Relaxed structures: amorphous Zn40In39Al21 oxide

A learned potential made each cell by melting and quenching, and DFT then relaxed it at 0 K.

A cell of the glass, with its volume free (Al9In17O56Zn17), relaxed in r2SCAN+rVV10:
99
Lattice="10.6671 0 0 0 10.6671 0 0 0 10.6671" pbc="T T T"
O 7.672 5.791 0.105
O 0.311 7.307 0.084
Zn 5.726 1.035 0.164
Zn 7.494 3.835 0.323
In 10.111 1.086 0.596
O 1.37 1.868 0.712
O 7.659 8.675 0.823
O 4.087 1.749 0.853
O 4.188 9.622 0.931
O 7.181 0.718 1.369
O 2.199 4.525 1.396
In 2.58 0.223 1.487
O 5.242 6.428 1.516
Zn 7.201 6.945 1.622
Zn 0.772 7.902 1.909
O 0.62 10.059 1.939
Al 7.425 9.827 2.121
O 7.3 3.747 2.262
O 9.828 2.02 2.371
In 0.975 3.056 2.44
In 4.412 8.179 2.426
Zn 4.313 2.437 2.59
O 2.445 7.372 2.724
Zn 8.86 4.716 2.808
Zn 2.907 5.327 3.024
In 7.869 1.85 3.104
O 10.655 4.75 3.111
O 6.222 9.059 3.117
Zn 6.054 5.078 3.221
O 2.441 1.815 3.327
O 7.716 6.243 3.338
O 10.104 8.116 3.269
O 8.55 10.389 3.343
Al 10.212 9.865 3.368
O 4.395 4.103 3.53
O 3.536 9.997 3.485
O 5.823 1.647 3.819
O 4.443 7.149 4.411
In 5.355 10.362 4.447
Zn 9.107 7.081 4.483
Al 2.669 7.404 4.585
O 2.144 5.755 4.843
In 2.311 0.343 4.875
O 8.717 2.566 4.88
O 0.189 10.593 4.862
Zn 0.543 4.763 4.985
In 4.969 2.894 5.34
O 6.367 4.54 5.332
O 1.96 8.759 5.406
O 9.564 5.607 5.719
O 4.087 0.962 5.872
O 0.92 3.078 5.953
In 10.124 1.576 6.103
In 8.196 4.113 6.101
In 5.087 6.028 6.127
O 9.803 8.287 6.118
Al 0.618 9.327 6.382
O 6.093 9.936 6.395
O 6.831 7.331 6.64
O 3.987 4.154 6.712
In 8.05 9.099 6.849
O 3.795 7.394 7.045
O 1.286 0.281 7.054
O 8.819 0.318 7.127
O 6.04 2.074 7.236
Zn 10.369 6.633 7.249
Al 5.204 0.519 7.317
In 2.057 3.834 7.52
Zn 5.276 8.465 7.54
O 9.131 3.014 7.628
O 1.468 5.853 7.727
Al 2.366 7.313 7.998
O 0.962 8.415 7.951
O 3.98 10.257 8.193
O 5.89 5.389 8.342
Zn 7.517 6.377 8.26
Al 2.428 0.473 8.414
In 5.03 3.455 8.528
O 2.999 2.156 8.564
O 9.318 5.567 8.607
In 8.022 1.436 8.769
O 8.326 8.177 8.839
Al 9.812 3.901 9.018
O 6.545 10.63 9.182
O 0.852 3.937 9.376
O 5.649 8.149 9.473
Zn 0.262 9.254 9.622
O 2.999 7.237 9.688
O 3.648 4.554 9.755
Al 7.159 9.074 9.842
O 6.427 2.677 9.868
Zn 3.731 9.118 9.861
O 1.94 10.285 9.895
O 9.429 10.506 9.853
In 4.973 6.217 10.104
O 9.091 2.829 10.23
Zn 9.212 6.821 10.249
In 1.702 5.645 10.359
Zn 2.774 2.918 10.534

A cell of the glass, with its volume free (Al9In17O57Zn18), relaxed in r2SCAN+rVV10:
101
Lattice="10.7494 0 0 0 10.7494 0 0 0 10.7494" pbc="T T T"
O 3.982 4.728 0.004
Al 9.622 5.428 0.164
In 10.107 2.39 0.273
O 3.043 7.696 0.474
O 6.254 7.304 0.649
Zn 7.391 0.779 0.682
In 2.352 0.627 0.781
Zn 6.823 5.367 0.753
In 4.945 9.031 0.767
In 4.852 3.025 0.963
In 0.728 7.861 1.017
O 9.448 9.047 1.346
O 10.509 4.157 1.55
O 8.497 6.005 1.51
O 6.716 9.902 1.495
In 4.053 6.164 1.634
O 0.646 1.544 1.673
O 1.285 9.708 1.787
O 3.935 10.551 1.794
O 3.22 2.396 2.016
In 7.737 8.072 2.083
O 5.657 4.753 2.165
O 8.599 1.168 2.308
O 5.998 2.161 2.638
In 10.294 10.697 2.6
In 1.483 3.355 2.688
O 4.408 7.977 2.793
O 2.735 5.218 2.972
O 10.575 7.043 2.991
Zn 2.782 9.239 3.014
In 9.605 5.196 3.165
Al 7.258 1.153 3.42
In 4.205 1.257 3.583
Zn 1.441 6.357 4.028
In 6.33 3.906 4.104
O 7.384 8.058 4.14
O 6.192 0.079 4.304
O 2.042 1.915 4.313
O 0.514 4.455 4.307
O 1.58 8.363 4.28
In 5.452 8.916 4.349
O 9.838 10.151 4.531
Zn 10.41 8.275 4.647
O 3.553 10.245 4.617
O 8.246 4.81 4.655
Zn 3.643 5.024 4.68
O 7.615 2.18 4.837
O 5.412 5.476 5.084
O 4.861 2.593 5.161
Zn 1.319 3.193 5.64
Zn 8.979 3.178 5.689
O 2.547 6.474 5.74
Zn 2.414 0.678 5.756
Zn 8.021 8.466 6.01
Zn 10.382 0.377 6.101
Zn 6.58 1.046 6.142
In 2.566 8.545 6.081
O 2.988 4.061 6.315
O 9.715 7.435 6.344
O 4.671 8.406 6.282
O 10.531 2.308 6.388
Zn 8.448 5.869 6.406
Zn 5.285 6.56 6.613
O 1.376 10.164 6.707
Al 4.127 2.66 6.782
O 7.245 9.972 6.894
Al 2.423 5.495 7.168
O 7.047 7.024 7.215
O 4.943 0.853 7.286
O 2.597 1.883 7.321
O 8.742 4.222 7.387
Zn 5.359 9.688 7.62
O 0.827 5.255 7.782
O 9.92 10.397 7.855
O 7.585 1.561 7.978
Zn 10.53 3.599 8.033
O 5.045 3.439 8.129
O 1.759 8.111 8.115
O 3.834 6.019 8.18
Al 8.236 10.69 8.234
Al 0.808 9.767 8.419
In 10.636 6.962 8.55
In 7.433 3.445 8.852
Al 2.114 1.723 8.971
Zn 5.182 1.501 9.071
Al 4.7 4.83 9.174
In 6.998 7.431 9.29
Zn 3.267 7.701 9.292
O 5.014 8.707 9.294
O 0.722 2.682 9.428
O 1.727 0.083 9.495
O 7.869 9.382 9.452
O 6.387 5.222 9.562
O 8.879 6.531 9.593
O 10.728 8.836 9.779
O 3.517 1.847 10.09
O 8.894 3.894 10.285
O 9.112 0.643 10.374
Al 9.309 9.636 10.432
O 6.357 2.167 10.477
O 0.449 6.204 10.621

A cell of the glass, with its volume free (Al9In17O56Zn17), relaxed in r2SCAN+rVV10:
99
Lattice="10.86 0 0 0 10.86 0 0 0 10.86" pbc="T T T"
O 3.985 9.682 0.234
In 8.609 6.875 0.311
O 2.37 5.967 0.44
Zn 9.452 2.631 0.61
O 3.415 3.059 0.736
O 7.162 8.404 0.717
Zn 0.42 5.576 0.804
In 5.06 0.465 0.908
Al 6.796 4.247 0.879
In 2.975 8.013 0.997
O 0.067 3.709 1.08
In 4.076 5.049 1.361
In 7.992 10.295 1.506
O 7.88 5.416 1.604
Zn 0.255 8.793 1.595
In 1.723 2.855 1.817
O 10.486 6.944 2
O 8.554 1.511 2.071
Zn 5.935 8.052 2.111
O 4.302 7.022 2.222
O 9.84 9.968 2.194
O 5.849 3.92 2.363
O 6.129 10.183 2.552
O 2.021 8.915 2.703
Zn 10.255 0.835 2.831
O 4.215 1.08 2.76
O 1.222 1.298 2.962
O 2.941 4.242 2.993
Zn 2.48 10.786 3.385
O 6.821 7.314 3.643
In 7.188 5.268 3.669
In 4.532 2.918 3.787
Al 10.317 6.959 3.777
Zn 7.931 1.854 3.874
Al 5.379 10.784 4.103
O 0.116 3.556 4.314
O 9.217 5.715 4.345
In 2.917 8.128 4.404
O 6.061 1.537 4.65
In 1.823 4.659 4.649
O 9.732 8.369 4.553
O 3.829 10.078 4.608
O 9.565 1.094 4.728
O 1.04 6.618 4.662
O 8.018 3.514 4.897
O 5.529 4.454 4.952
Al 6.242 7.942 5.146
O 1.064 10.61 5.108
Al 9.604 4.246 5.204
Zn 9.937 10.116 5.193
In 0.706 1.807 5.288
O 2.795 2.757 5.295
O 4.589 7.338 5.342
O 6.372 9.73 5.335
Zn 8.984 7.826 6.261
In 6.525 2.914 6.362
In 4.552 5.553 6.434
O 7.172 7.118 6.39
O 2.178 8.27 6.367
O 2.411 5.351 6.52
Al 1.247 6.778 6.726
O 10.232 4.292 6.812
O 8.854 9.772 6.833
Al 7.197 10.221 6.847
In 1.975 10.325 6.888
Zn 2.832 3.175 7.192
O 10.412 7.045 7.322
O 1.244 1.591 7.368
O 6.728 0.983 7.493
O 4.912 3.719 7.495
Zn 3.526 8.029 7.98
O 7.606 3.649 8.066
Zn 6.527 7.357 8.212
O 6.419 9.345 8.246
O 3.506 9.953 8.237
In 9.261 5.211 8.326
O 4.738 6.575 8.267
O 1.847 7.021 8.509
O 0.658 10.146 8.555
Zn 5.16 -0.001 8.684
Al 0.449 1.046 8.928
Zn 6.043 4.661 8.94
O 2.598 3.663 9.001
In 7.755 1.816 9.222
In 0.095 8.127 9.17
O 7.638 6.192 9.258
Zn 2.403 5.464 9.405
O 9.805 1.625 9.623
Zn 7.579 9.331 9.785
O 4.629 1.413 9.865
Al 3.155 2.374 10.025
O 10.288 6.022 10.027
Zn 2.4 10.223 10.01
O 1.779 1.241 10.135
O 9.301 8.698 10.223
O 7.009 0.238 10.602
O 5.518 4.911 10.736
O 7.715 3.14 10.808
O 1.318 8.747 10.833

A cell of the glass, with its volume free (Al9In17O56Zn17), relaxed in r2SCAN+rVV10:
99
Lattice="10.7075 0 0 0 10.7075 0 0 0 10.7075" pbc="T T T"
Al 10.365 10.55 0.063
O 10.466 6.053 0.22
Zn 5.639 3.279 0.32
O 6.885 1.598 0.425
In 4.176 8.953 0.428
O 7.466 4.349 0.533
In 2.948 1.18 0.581
O 9.128 9.613 0.822
O 10.432 3.368 0.983
O 2.643 7.783 1.118
O 0.907 0.444 1.225
In 7.275 10.422 1.374
O 2.914 5.229 1.739
O 5.568 6.682 1.672
O 8.649 6.165 1.924
O 3.964 10.554 1.898
Zn 8.923 8.078 2.043
O 2.565 2.509 2.141
In 10.513 5.235 2.192
O 5.333 3.547 2.311
In 6.822 5.154 2.52
In 0.496 2.203 2.558
Al 3.611 3.873 2.601
Al 2.657 6.774 2.556
O 7.299 8.879 2.751
O 8.026 0.886 2.919
Zn 0.911 9.987 2.946
O 1.107 6.39 3.325
In 5.61 7.91 3.384
O 10.155 8.821 3.44
Al 3.986 0.065 3.642
O 7.873 3.724 3.631
In 6.612 2.101 3.771
O 0.139 3.892 3.804
O 0.029 0.793 3.934
O 3.551 7.482 3.889
O 4.623 1.601 4.191
O 3.381 4.365 4.283
O 2.453 10.102 4.34
O 5.062 9.642 4.425
In 8.79 10.298 4.378
O 6.408 6.281 4.511
Zn 10.701 7.373 4.622
Zn 1.64 4.957 4.783
O 9.202 6.243 5.071
In 9.219 4.108 5.201
Al 3.023 8.567 5.226
Zn 3.63 2.79 5.345
O 7.706 8.786 5.421
Al 7.727 7.052 5.545
Zn 1.029 0.52 5.609
O 7.227 0.976 5.65
O 1.441 7.914 5.791
O 2.132 1.994 6.199
O 9.948 10.434 6.226
O 7.296 4.066 6.349
In 5.601 5.325 6.319
In 6.062 9.83 6.316
O 0.755 4.901 6.458
O 4.181 8.572 6.629
Zn 6.264 2.257 6.824
O 9.679 2.711 6.807
O 4.674 3.376 6.926
Zn 0.121 8.889 6.92
O 6.934 6.826 7.104
Zn 0.823 3.109 7.225
O 3.888 5.861 7.305
O 5.02 0.607 7.484
O 1.652 10.347 7.456
In 8.848 0.815 7.616
Zn 1.079 6.345 7.65
Zn 8.353 3.904 7.903
In 3.079 1.134 7.973
Al 3.848 7.472 7.969
O 9.997 7.523 7.983
O 7.419 9.92 8.097
Zn 7.951 7.99 8.367
O 7.395 2.152 8.506
O 2.181 7.792 8.456
In 3.572 4.11 8.63
O 1.886 2.686 8.86
Al 1.877 9.421 8.912
In 6.058 0.613 9.349
O 1.938 5.311 9.329
O 9.326 4.344 9.421
O 4.533 7.514 9.588
O 9.714 1.064 9.679
O 3.093 10.318 9.795
O 4.357 2.023 9.93
Zn 10.528 7.567 9.858
O 0.455 9.333 9.853
Zn 0.578 4.169 10.006
O 7.804 6.912 9.972
O 4.822 4.834 10.121
Zn 5.981 6.45 10.397
In 8.616 2.623 10.583
O 5.995 9.701 10.641
Al 8.677 5.599 10.706
Zn 3.162 6.113 10.658

A cell of the glass, with its volume free (Al9In17O57Zn18), relaxed in r2SCAN+rVV10:
101
Lattice="10.784 0 0 0 10.784 0 0 0 10.784" pbc="T T T"
O 0.035 0.685 0.07
O 0.765 8.233 0.237
O 4.096 7.37 0.29
Al 6.987 9.222 0.408
O 8.364 7.873 0.546
In 10.05 9.497 0.67
Zn 9.036 1.492 0.841
Zn 2.961 3.905 0.799
In 5.705 1.495 1.021
O 2.641 2.004 0.978
O 6.981 5.417 1.05
In 4.027 9.359 1.074
O 9.865 5.436 1.154
O 5.035 3.613 1.486
Al 8.431 6.394 1.489
O 2.036 5.432 1.561
O 7.446 1.417 2.017
Zn 3.482 6.645 2.007
O 6.138 8.971 2
O 4.492 0.438 2.42
O 9.981 2.408 2.418
In 0.344 4.164 2.405
Al 6.045 4.741 2.444
O 9.685 10.161 2.569
O 3.204 8.41 2.701
In 2.907 1.631 3.045
O 5.079 6.075 3.104
O 8.376 6.937 3.183
Zn 6.466 7.531 3.31
Zn 8.034 2.515 3.447
O 2.002 3.439 3.416
O 7.208 4.212 3.607
Zn 9.119 8.846 3.821
O 1.585 0.259 3.913
In 10.425 0.894 3.864
Zn 2.037 9.123 3.95
In 5.521 10.244 3.971
O 10.472 4.897 4.236
Zn 8.545 5.341 4.425
O 0.31 8.34 4.476
O 7.205 9.057 4.562
Zn 0.333 6.52 4.716
O 6.453 1.069 4.96
O 3.539 1.988 5.048
Zn 4.552 6.009 5.035
O 9.113 2.246 5.116
O 3.73 9.842 5.085
Zn 2.141 3.51 5.305
O 9.62 10.33 5.4
O 6.35 6.742 5.628
O 5.062 4.326 5.787
O 3.291 7.171 5.868
In 2.444 0.568 6.137
O 0.891 1.976 6.055
In 5.264 2.328 6.124
In 8.055 0.625 6.177
Al 6.958 8.279 6.158
O 8.558 5.339 6.348
Al 10.138 2.675 6.524
Al 3.762 8.74 6.531
In 10.588 8.883 6.593
O 0.186 6.779 6.72
O 5.569 9.149 6.731
O 2.519 4.429 6.885
In 6.621 5.04 6.908
O 1.931 9.47 6.955
Zn 2.154 6.303 7.13
O 8.387 8.426 7.197
O 6.881 2.974 7.415
O 10.577 4.036 7.539
Al 9.853 5.629 7.452
O 4.239 0.986 7.578
O 9.294 1.659 7.747
O 7.201 0.354 8.146
O 3.832 8.608 8.398
In 1.669 3.783 8.605
O 10.519 9.654 8.602
In 5.359 10.156 8.595
Zn 10.65 0.837 8.837
Al 7.567 2.041 8.769
Zn 8.455 9.661 8.769
O 6.176 5.806 8.868
O 1.759 1.678 8.987
Zn 4.039 2.19 9.015
O 1.817 6.667 8.982
O 9.334 5.92 9.113
In 1.826 8.798 9.2
Zn 7.84 7.029 9.369
Zn 4.866 7.249 9.373
O 6.593 8.481 9.537
O 3.679 3.945 9.711
O 5.933 2.298 9.823
O 8.48 2.721 10.127
Zn 9.555 4.237 10.186
In 5.756 4.369 10.309
O 0.721 4.104 10.388
O 2.641 10.274 10.502
Al 1.766 1 10.654
O 5.53 10.437 10.709
O 8.296 10.369 10.651
In 0.828 6.213 10.766

A cell of the glass, with its volume free (Al9In17O56Zn17), relaxed in r2SCAN+rVV10:
99
Lattice="10.7142 0 0 0 10.7142 0 0 0 10.7142" pbc="T T T"
Zn 10.053 3.345 0.223
In 7.329 4.933 0.198
Al 7.238 8.924 0.173
O 3.8 10.326 0.209
O 5.477 1.922 0.309
Zn 4.564 3.761 0.427
O 7.429 10.702 0.482
O 1.796 8.277 0.618
O 8.107 2.851 0.678
Zn 9.405 10.607 0.785
In 1.819 10.325 1.058
Al 3.082 7.221 1.234
Zn 4.751 0.8 1.694
O 9.673 7.058 1.701
O 0.264 3.659 1.795
O 6.721 8.443 1.824
O 2.209 5.871 1.91
O 2.82 1.268 2.058
O 6.799 5.424 2.061
O 4.143 3.808 2.246
O 9.254 0.659 2.507
In 2.165 3.223 2.503
Zn 8.284 2.33 2.643
In 0.175 5.553 2.687
O 3.995 7.739 2.716
Zn 10.606 8.588 2.982
Al 5.416 8.789 2.966
O 0.909 10.217 2.979
In 7.792 6.901 3.184
O 4.745 10.384 3.194
In 5.525 4.517 3.486
Al 10.441 1.002 3.769
O 6.809 2.864 3.791
In 2.771 6.487 3.943
O 0.831 7.252 4.023
In 2.859 0.381 4.08
O 1.601 4.576 4.111
O 9.578 2.654 4.201
O 9.343 5.54 4.164
O 9.022 8.299 4.192
O 1.268 1.809 4.267
O 6.303 8.429 4.483
O 6.785 5.663 4.722
O 4.113 5.237 5.093
O 9.921 0.054 5.185
O 4.032 1.712 5.156
In 8.203 4.032 5.159
In 7.994 9.731 5.231
Zn 5.885 1.896 5.253
In 0.548 3.423 5.504
In 10.091 6.994 5.64
O 3.109 7.555 5.915
Zn 5.137 7.871 5.891
O 2.047 10.283 5.985
O 7.239 0.755 6.104
Zn 5.724 5.229 6.298
Al 0.32 10.243 6.409
O 6.494 3.503 6.496
O 0.513 5.488 6.599
In 2.618 5.545 6.663
O 9.464 3.374 6.807
O 4.729 9.569 6.79
Zn 3.199 1.764 6.854
O 0.002 8.598 6.869
Al 3.026 9.091 6.878
O 2.2 3.466 6.985
O 8.527 6.188 7.118
Zn 8.734 1.61 7.22
O 7.915 9.162 7.332
O 5.389 6.636 7.551
O 10.271 0.406 7.826
In 6.244 10.582 7.842
O 4.858 1.52 8.07
In 9.918 5.022 8.216
In 7.212 7.394 8.208
Zn 6.127 3.008 8.291
O 2.136 1.084 8.421
O 2.726 8.743 8.542
Zn 9.706 8.981 8.495
O 7.471 1.594 8.845
O 2.572 5.704 8.755
Al 0.526 1.28 9.033
Zn 1.959 3.81 8.962
O 0.112 3.027 9.187
Zn 4.461 5.938 9.207
O 10.492 7.066 9.211
Zn 1.621 7.474 9.418
O 6.158 9.079 9.412
O 5.721 4.427 9.642
In 3.689 1.318 9.774
Zn 4.237 8.811 9.761
O 9.307 5.125 10.286
O 7.584 7.026 10.267
O 2.9 3.117 10.444
O 9.095 8.925 10.43
O 0.322 0.543 10.617
Al 7.158 1.565 10.595
Al 9.425 7.063 10.638
O 4.278 7.078 10.695
